Relaxed point defects in NHf2Sc3 (P63/mmc)

Each is one defect in a periodic cell, named by the atoms that it adds and removes. Nearby atoms may have rearranged, and its site needn't be the most stable one. Unless it was free, the lattice is the bulk crystal's, which may come from another functional.

One interstitial He atom (HeHf28N14Sc42, net moment 22 μB), relaxed in r2SCAN with the lattice free:
85
Lattice="-6.4828 -5.6142 0.0001 -8.1039 2.8076 0.0001 0.0004 0.0003 -26.3972" pbc="T T T"
Hf -9.724 -3.743 -25.161
Hf -6.483 -3.742 -25.158
Hf -8.105 -0.94 -25.162
Hf -1.616 -0.934 -25.15
Hf -6.48 1.867 -25.161
Hf -11.34 -0.942 -25.118
Hf -4.866 -0.935 -25.124
Sc -8.104 -4.679 -22.507
Sc -12.964 -1.872 -22.51
Sc -9.726 -1.872 -22.506
Sc -6.481 -1.86 -22.514
Sc -3.251 -1.882 -22.508
Sc -8.104 0.931 -22.506
Sc -4.851 0.93 -22.514
Sc -11.35 -0.934 -19.863
Sc -4.862 -0.936 -19.86
Sc -9.725 -3.749 -19.78
Sc -6.487 -3.723 -19.823
Sc -1.636 -0.952 -19.821
Sc -8.099 -0.935 -19.785
Sc -6.461 1.864 -19.824
Sc -8.184 -4.638 -17.118
Sc -9.725 -1.87 -17.122
Sc -6.477 -1.92 -17.112
Sc -12.886 -1.819 -17.114
Sc -3.206 -1.84 -17.108
Sc -8.093 0.843 -17.115
Sc -4.902 0.949 -17.113
He -8.102 2.806 -17.067
Hf -9.731 -3.748 -14.494
Hf -11.345 -0.925 -14.45
Hf -8.091 -0.943 -14.493
Hf -4.857 -0.94 -14.466
Hf -6.462 1.862 -14.451
Hf -6.478 -3.725 -14.448
Hf -1.639 -0.953 -14.445
N -11.345 -2.807 -13.201
N -8.1 -2.813 -13.206
N -4.863 -2.812 -13.191
N -9.719 0 -13.198
N -6.482 0.002 -13.2
N -3.234 -0.002 -13.196
N -8.104 2.804 -13.209
Hf -8.106 -4.673 -11.92
Hf -12.962 -1.877 -11.906
Hf -9.718 -1.875 -11.947
Hf -6.484 -1.863 -11.936
Hf -3.247 -1.877 -11.9
Hf -8.102 0.926 -11.917
Hf -4.851 0.934 -11.938
Sc -9.722 -3.745 -9.297
Sc -6.48 -3.743 -9.291
Sc -11.345 -0.936 -9.292
Sc -8.106 -0.937 -9.295
Sc -4.86 -0.938 -9.284
Sc -1.621 -0.936 -9.295
Sc -6.482 1.868 -9.293
Sc -8.104 -4.679 -6.64
Sc -12.965 -1.87 -6.643
Sc -9.725 -1.871 -6.564
Sc -6.483 -1.871 -6.574
Sc -3.241 -1.873 -6.649
Sc -8.104 0.936 -6.638
Sc -4.861 0.935 -6.571
Sc -9.725 -3.742 -3.927
Sc -6.485 -3.744 -3.929
Sc -11.343 -0.938 -3.921
Sc -8.101 -0.937 -3.928
Sc -4.862 -0.938 -3.918
Sc -1.622 -0.94 -3.93
Sc -6.48 1.872 -3.93
Hf -8.102 -4.683 -1.289
Hf -12.961 -1.869 -1.28
Hf -9.728 -1.871 -1.311
Hf -6.479 -1.874 -1.31
Hf -3.242 -1.874 -1.268
Hf -8.105 0.937 -1.289
Hf -4.863 0.929 -1.31
N -11.343 -2.809 -0.02
N -8.104 -2.806 -0.026
N -4.86 -2.806 -0.015
N -9.726 -0.004 -0.017
N -6.481 -0.005 -0.024
N -3.245 -0.003 -0.018
N -8.1 2.807 -0.021
